Relaxed surfaces of MnRhB (Pnma)

Miller indices refer to the conventional cell with roughly a = 6.0 Å, b = 3.4 Å, c = 6.6 Å. A slab's termination, or an adsorbate's site, needn't be the most stable one. Unless it was free, the lattice is the bulk crystal's, which may come from another functional.

A (210) slab (20 B, 20 Mn and 20 Rh atoms), relaxed in r2SCAN:
60
Lattice="6.5894 0 0 0 9.1228 0 0 0 24.9403" pbc="T T F"
Mn 5.467 0.089 7.5
B 5.693 2.551 7.478
Mn 4.417 4.651 7.5
B 4.191 7.113 7.478
Rh 3.779 2.067 7.862
Rh 6.105 6.628 7.862
Rh 0.372 4.014 8.069
Rh 2.923 8.575 8.069
Mn 1.106 1.491 8.394
Mn 2.189 6.052 8.394
B 2.407 3.513 8.636
B 0.888 8.075 8.636
B 4.091 0.575 9.434
B 5.793 5.137 9.434
Mn 5.466 2.551 9.81
Mn 4.418 7.112 9.81
Rh 3.721 4.559 10
Rh 6.163 9.12 10
Rh 2.823 2.012 10.395
Rh 0.472 6.573 10.395
Mn 1.101 4.031 10.626
Mn 2.194 8.592 10.626
B 0.809 1.448 10.995
B 2.485 6.009 10.995
B 4.146 3.077 11.707
B 5.738 7.639 11.707
Mn 4.408 0.548 11.98
Mn 5.476 5.11 11.98
Rh 6.185 2.573 12.333
Rh 3.699 7.134 12.333
Rh 2.89 4.516 12.616
Rh 0.405 9.077 12.616
Mn 2.181 1.979 12.968
Mn 1.113 6.54 12.968
B 0.851 4.011 13.241
B 2.443 8.572 13.241
B 5.78 1.079 13.954
B 4.104 5.64 13.954
Mn 4.396 3.058 14.323
Mn 5.488 7.619 14.323
Rh 3.767 0.515 14.554
Rh 6.117 5.076 14.554
Rh 0.426 2.53 14.948
Rh 2.868 7.091 14.948
Mn 2.171 4.537 15.139
Mn 1.123 9.099 15.139
B 2.499 1.952 15.515
B 0.796 6.513 15.515
B 5.702 3.575 16.313
B 4.183 8.137 16.313
Mn 5.484 1.036 16.554
Mn 4.4 5.598 16.554
Rh 3.666 3.074 16.879
Rh 6.218 7.636 16.879
Rh 2.81 0.46 17.086
Rh 0.484 5.022 17.086
Mn 1.123 2.438 17.448
Mn 2.172 6.999 17.448
B 2.399 4.537 17.471
B 0.896 9.098 17.471

A (112) slab (20 B, 20 Mn and 20 Rh atoms), relaxed in r2SCAN:
60
Lattice="6.9763 0 0 -3.6739 8.8651 0 0 0 24.4155" pbc="T T F"
Rh 0.28 8.691 7.218
B 1.824 4.47 7.589
Mn 3.555 6.091 7.607
B -0.808 7.06 7.644
Mn 5.695 1.657 7.711
Rh 1.158 2.533 7.813
Mn -0.73 4.383 7.845
Rh 3.715 3.492 7.911
Mn -2.389 8.658 8.049
B 3.131 1.445 8.182
B 2.098 8.19 8.209
Rh 1.073 6.281 8.351
Rh -1.511 6.491 9.433
B 4.431 4.616 9.494
B 0.184 2.528 9.608
Mn 1.957 4.14 9.843
Mn 0.337 8.458 9.832
Rh 6.537 0.491 9.914
Rh 2.122 1.463 10.088
Mn 4.604 2.333 10.165
Mn 2.977 6.714 10.246
B 0.532 6.109 10.442
B -2.148 8.327 10.479
Rh -0.544 4.286 10.631
Rh 3.902 4.593 11.573
B 5.464 0.541 11.766
B 2.796 2.755 11.755
Mn 0.269 2.159 11.962
Mn -1.284 6.517 12.091
Rh 1.205 7.388 12.1
Mn 2.934 0.366 12.326
Rh -3.229 8.36 12.317
Mn 1.381 4.725 12.455
B -1.146 4.128 12.662
B 3.162 6.342 12.651
Rh 4.724 2.291 12.844
Rh 2.194 2.597 13.785
B 0.125 7.421 13.938
B 1.118 0.774 13.975
Mn 5.65 0.17 14.171
Mn 4.022 4.55 14.252
Rh -0.472 5.42 14.329
Rh 2.09 6.393 14.502
Mn -0.307 2.744 14.574
Mn -2.36 7.291 14.585
B 1.466 4.356 14.809
B 4.196 2.268 14.923
Rh 3.161 0.393 14.984
Rh 0.577 0.602 16.066
B -1.481 5.438 16.234
B 2.855 7.558 16.207
Mn 0.365 7.091 16.367
Rh 4.911 3.391 16.506
Mn 2.38 2.5 16.572
Rh 0.492 4.351 16.604
Mn 2.931 5.227 16.705
Mn 5.072 0.792 16.81
B -0.174 2.414 16.828
B -1.216 8.689 16.773
Rh -2.304 7.058 17.199

A (101) slab (12 B, 12 Mn and 12 Rh atoms), relaxed in r2SCAN:
36
Lattice="3.394 0 0 0 8.976 0 0 0 26.4727" pbc="T T F"
Mn 2.545 1.844 7.23
B 0.848 0.105 7.427
Mn 0.848 6.582 7.435
Rh 2.545 4.409 7.779
Rh 2.545 8.366 8.276
B 0.848 3.367 8.36
B 2.545 6.29 9.078
Rh 0.848 1.342 9.234
Rh 0.848 5.212 9.754
Mn 2.545 3.152 10.144
B 2.545 0.553 10.268
Mn 0.848 7.813 10.351
Mn 2.545 5.987 11.643
B 0.848 4.257 11.736
Mn 0.848 1.711 11.876
Rh 2.545 8.618 12.228
Rh 2.545 3.517 12.797
B 0.848 7.501 12.877
B 2.545 1.476 13.597
Rh 0.848 5.46 13.676
Rh 0.848 0.359 14.245
Mn 2.545 7.266 14.598
B 2.545 4.72 14.738
Mn 0.848 2.99 14.83
Mn 2.545 1.163 16.122
B 0.848 8.423 16.204
Mn 0.848 5.825 16.329
Rh 2.545 3.764 16.721
Rh 2.545 7.634 17.239
B 0.848 2.687 17.396
B 2.545 5.61 18.114
Rh 0.848 0.61 18.196
Rh 0.848 4.569 18.695
Mn 2.545 2.393 19.039
B 2.545 8.872 19.046
Mn 0.848 7.133 19.243

A (001) slab (8 B, 8 Mn and 8 Rh atoms, net moment 0.6 μB), relaxed in r2SCAN:
24
Lattice="3.394 0 0 0 6.095 0 0 0 26.4464" pbc="T T F"
Mn 2.545 6.045 7.243
B 0.848 1.675 7.714
Rh 0.848 4.021 7.88
Rh 2.545 2.08 8.736
B 2.545 4.304 9.041
Mn 0.848 0.097 9.424
Mn 0.848 3.215 10.498
B 2.545 1.287 10.735
Rh 2.545 5.108 11.158
Rh 0.848 0.991 11.994
B 0.848 4.848 12.421
Mn 2.545 2.901 12.696
Mn 2.545 5.949 13.751
B 0.848 1.801 14.025
Rh 0.848 4.038 14.453
Rh 2.545 2.061 15.288
B 2.545 4.335 15.711
Mn 0.848 0.168 15.949
Mn 0.848 3.144 17.023
B 2.545 1.256 17.406
Rh 2.545 5.127 17.71
Rh 0.848 0.974 18.567
B 0.848 4.722 18.732
Mn 2.545 2.997 19.204

A (100) slab (8 B, 8 Mn and 8 Rh atoms), relaxed in r2SCAN:
24
Lattice="3.394 0 0 0 6.5894 0 0 0 26.2324" pbc="T T F"
Mn 0.848 1.2 7.324
Rh 0.848 3.739 8.06
B 2.545 2.552 8.361
B 0.848 5.72 8.879
Rh 2.545 0.362 9.022
Mn 2.545 4.413 9.976
Mn 0.848 2.188 10.201
Rh 0.848 6.194 11.055
B 2.545 0.853 11.293
B 0.848 4.141 11.874
Rh 2.545 2.863 12.129
Mn 2.545 5.476 12.957
Mn 0.848 1.114 13.276
Rh 0.848 3.727 14.105
B 2.545 2.449 14.36
B 0.848 5.736 14.94
Rh 2.545 0.395 15.179
Mn 2.545 4.401 16.032
Mn 0.848 2.176 16.257
Rh 0.848 6.228 17.212
B 2.545 0.87 17.355
B 0.848 4.038 17.872
Rh 2.545 2.85 18.174
Mn 2.545 5.389 18.91

A (011) slab (16 B, 16 Mn and 16 Rh atoms), relaxed in r2SCAN:
48
Lattice="6.095 0 0 0 7.4121 0 0 0 25.918" pbc="T T F"
Mn 3.165 0.28 7.351
Mn 5.977 3.986 7.35
Rh 0.976 1.717 7.923
Rh 2.071 5.423 7.923
B 4.984 1.965 8.184
B 4.158 5.671 8.184
B 1.746 3.429 8.794
B 1.302 7.135 8.794
Rh 3.945 3.667 8.888
Rh 5.197 7.373 8.888
Mn 2.938 1.369 9.741
Mn 0.11 5.075 9.741
Mn 5.952 2.322 10.246
Mn 3.19 6.028 10.246
Rh 2.07 3.688 10.89
Rh 0.978 7.394 10.89
B 4.85 0.315 11.004
B 4.292 4.021 11.004
B 1.776 1.792 11.817
B 1.272 5.498 11.817
Rh 4.033 2.16 12.021
Rh 5.11 5.866 12.02
Mn 0.157 3.524 12.718
Mn 2.89 7.23 12.718
Mn 5.938 0.78 13.2
Mn 3.204 4.486 13.2
Rh 2.062 2.144 13.898
Rh 0.985 5.85 13.897
B 4.319 2.512 14.101
B 4.823 6.218 14.101
B 1.802 0.283 14.914
B 1.245 3.989 14.914
Rh 4.025 0.616 15.028
Rh 5.117 4.322 15.028
Mn 0.143 1.982 15.672
Mn 2.904 5.688 15.672
Mn 3.157 2.935 16.177
Mn 5.985 6.641 16.177
Rh 2.149 0.637 17.03
Rh 0.898 4.343 17.03
B 4.349 0.875 17.124
B 4.793 4.58 17.124
B 1.11 2.339 17.734
B 1.937 6.045 17.734
Rh 5.119 2.587 17.995
Rh 4.023 6.293 17.995
Mn 0.118 0.318 18.567
Mn 2.929 4.024 18.568

A (201) slab (16 B, 16 Mn and 16 Rh atoms), relaxed in r2SCAN:
48
Lattice="3.394 0 0 0 14.5199 0 0 0 24.781" pbc="T T F"
Rh 2.545 14.354 7.235
Mn 0.848 2.079 7.511
Rh 0.848 11.148 7.616
B 0.848 13.266 7.573
Mn 0.848 8.514 7.906
B 0.848 4.505 8.268
B 2.545 10.181 8.339
Mn 2.545 6.116 8.547
B 2.545 1.276 8.914
Rh 2.545 3.504 8.883
Mn 2.545 12.512 9.117
Rh 0.848 0.079 9.339
Rh 2.545 8.477 9.828
B 0.848 7.232 10.217
Mn 0.848 10.59 10.2
Rh 0.848 5.044 10.398
Mn 0.848 2.353 10.702
B 0.848 13.058 10.912
B 2.545 3.998 11.131
Mn 2.545 0.218 11.352
Rh 2.545 12.001 11.685
Mn 2.545 6.507 11.753
B 2.545 9.829 11.758
Rh 0.848 8.574 12.025
Rh 2.545 2.525 12.757
B 0.848 1.27 13.023
Mn 0.848 4.592 13.029
Rh 0.848 13.618 13.097
Mn 0.848 10.88 13.429
B 0.848 7.101 13.651
B 2.545 12.561 13.87
Mn 2.545 8.746 14.079
Rh 2.545 6.054 14.384
Mn 2.545 0.509 14.582
B 2.545 3.867 14.565
Rh 0.848 2.621 14.953
Rh 2.545 11.019 15.442
Mn 0.848 13.107 15.665
Rh 0.848 7.595 15.898
B 0.848 9.823 15.867
Mn 0.848 4.983 16.235
B 0.848 0.918 16.443
B 2.545 6.593 16.513
Mn 2.545 2.585 16.875
B 2.545 12.352 17.208
Rh 2.545 14.47 17.165
Mn 2.545 9.02 17.271
Rh 0.848 11.265 17.546

A (111) slab (16 B, 16 Mn and 16 Rh atoms), relaxed in r2SCAN:
48
Lattice="6.9763 0 0 1.6512 7.2258 0 0 0 24.8482" pbc="T T F"
Mn 1.911 3.578 7.365
B 7.412 5.612 7.632
B 7.162 1.984 7.682
Rh 6.384 3.964 8.012
Mn 4.636 1.906 8.09
Rh 2.053 1.204 8.321
Rh 6.539 0.071 8.373
Mn 5.594 6.5 8.674
Rh 3.873 4.554 8.811
B 3.213 6.521 9.179
B 2.818 2.807 9.475
Mn 1.381 4.916 9.637
Mn 7.264 2.334 9.965
B 5.792 4.48 9.966
B 5.483 0.67 10.13
Rh 4.776 2.735 10.639
Mn 2.951 0.75 10.78
Rh 2.118 7.113 10.961
Rh 6.528 6.138 11.153
Mn 4.02 5.259 11.38
Rh 2.23 3.291 11.497
B 1.531 5.319 11.968
B 1.139 1.597 12.2
Mn 6.688 3.681 12.304
Mn 5.613 1.112 12.545
B 4.185 3.195 12.649
B 5.445 6.699 12.881
Rh 3.095 1.501 13.352
Mn 2.956 6.759 13.47
Rh 7.424 5.88 13.696
Rh 4.858 4.905 13.888
Mn 2.374 4.042 14.069
Rh 0.549 2.057 14.209
B 6.818 4.122 14.718
B 6.509 0.313 14.883
Mn 5.037 2.458 14.883
Mn 5.595 7.102 15.212
B 2.506 1.986 15.373
B 3.763 5.497 15.67
Rh 1.452 0.239 16.038
Mn 1.382 5.518 16.175
Rh 3.272 3.588 16.528
Rh 5.762 4.721 16.475
Rh 5.916 0.828 16.837
Mn 0.689 2.887 16.759
B 5.139 2.808 17.167
B 6.54 6.406 17.217
Mn 3.413 1.214 17.484

A (301) slab (24 B, 24 Mn and 24 Rh atoms), relaxed in r2SCAN:
72
Lattice="3.394 0 0 0 20.6864 0 0 0 26.3593" pbc="T T F"
Mn 0.848 0.354 7.277
Rh 0.848 2.998 7.302
Rh 2.545 6.233 7.337
B 0.848 5.107 7.519
B 2.545 1.936 7.896
Mn 0.848 8.424 7.9
Mn 2.545 4.17 8.96
B 0.848 10.731 8.964
Mn 0.848 14.772 9.107
Rh 0.848 17.427 9.132
Rh 2.545 0.065 9.152
B 2.545 7.446 9.189
Rh 2.545 9.659 9.445
Mn 2.545 12.295 9.448
B 0.848 19.543 9.375
Rh 0.848 6.205 9.456
B 2.545 16.382 9.749
Mn 0.848 2.141 9.783
B 0.848 4.489 10.826
Mn 2.545 18.599 10.79
Rh 2.545 14.484 11.005
Mn 0.848 8.283 11.103
Rh 0.848 10.994 11.142
B 2.545 1.188 11.206
B 0.848 13.191 11.23
Rh 0.848 20.615 11.316
Rh 2.545 3.344 11.448
Mn 2.545 6.088 11.48
Mn 0.848 16.532 11.631
B 2.545 9.86 11.737
Mn 2.545 12.277 12.665
B 0.848 18.875 12.668
Mn 0.848 2.007 13.03
Rh 0.848 4.752 13.076
B 2.545 15.569 13.084
Rh 2.545 8.193 13.166
Rh 0.848 14.291 13.194
B 0.848 6.914 13.277
Rh 2.545 17.731 13.285
Mn 2.545 20.476 13.33
B 2.545 3.609 13.692
Mn 0.848 10.206 13.695
B 0.848 12.624 14.623
Mn 2.545 5.951 14.73
Mn 0.848 16.395 14.881
Rh 0.848 19.14 14.913
Rh 2.545 1.869 15.044
B 2.545 9.292 15.13
B 0.848 0.609 15.154
Rh 2.545 11.49 15.218
Mn 2.545 14.2 15.257
Rh 0.848 8 15.355
B 2.545 17.995 15.534
Mn 0.848 3.884 15.57
B 0.848 6.101 16.612
Mn 2.545 20.343 16.578
Mn 0.848 10.188 16.912
Rh 0.848 12.825 16.915
Rh 2.545 16.279 16.904
B 2.545 2.94 16.985
Rh 0.848 1.732 17.208
Rh 2.545 5.056 17.228
B 0.848 15.038 17.171
Mn 2.545 7.712 17.253
B 2.545 11.753 17.396
Mn 0.848 18.314 17.401
Mn 2.545 14.06 18.46
B 0.848 20.547 18.465
B 2.545 17.376 18.841
Rh 0.848 16.25 19.024
Mn 2.545 1.443 19.083
Rh 2.545 19.485 19.059
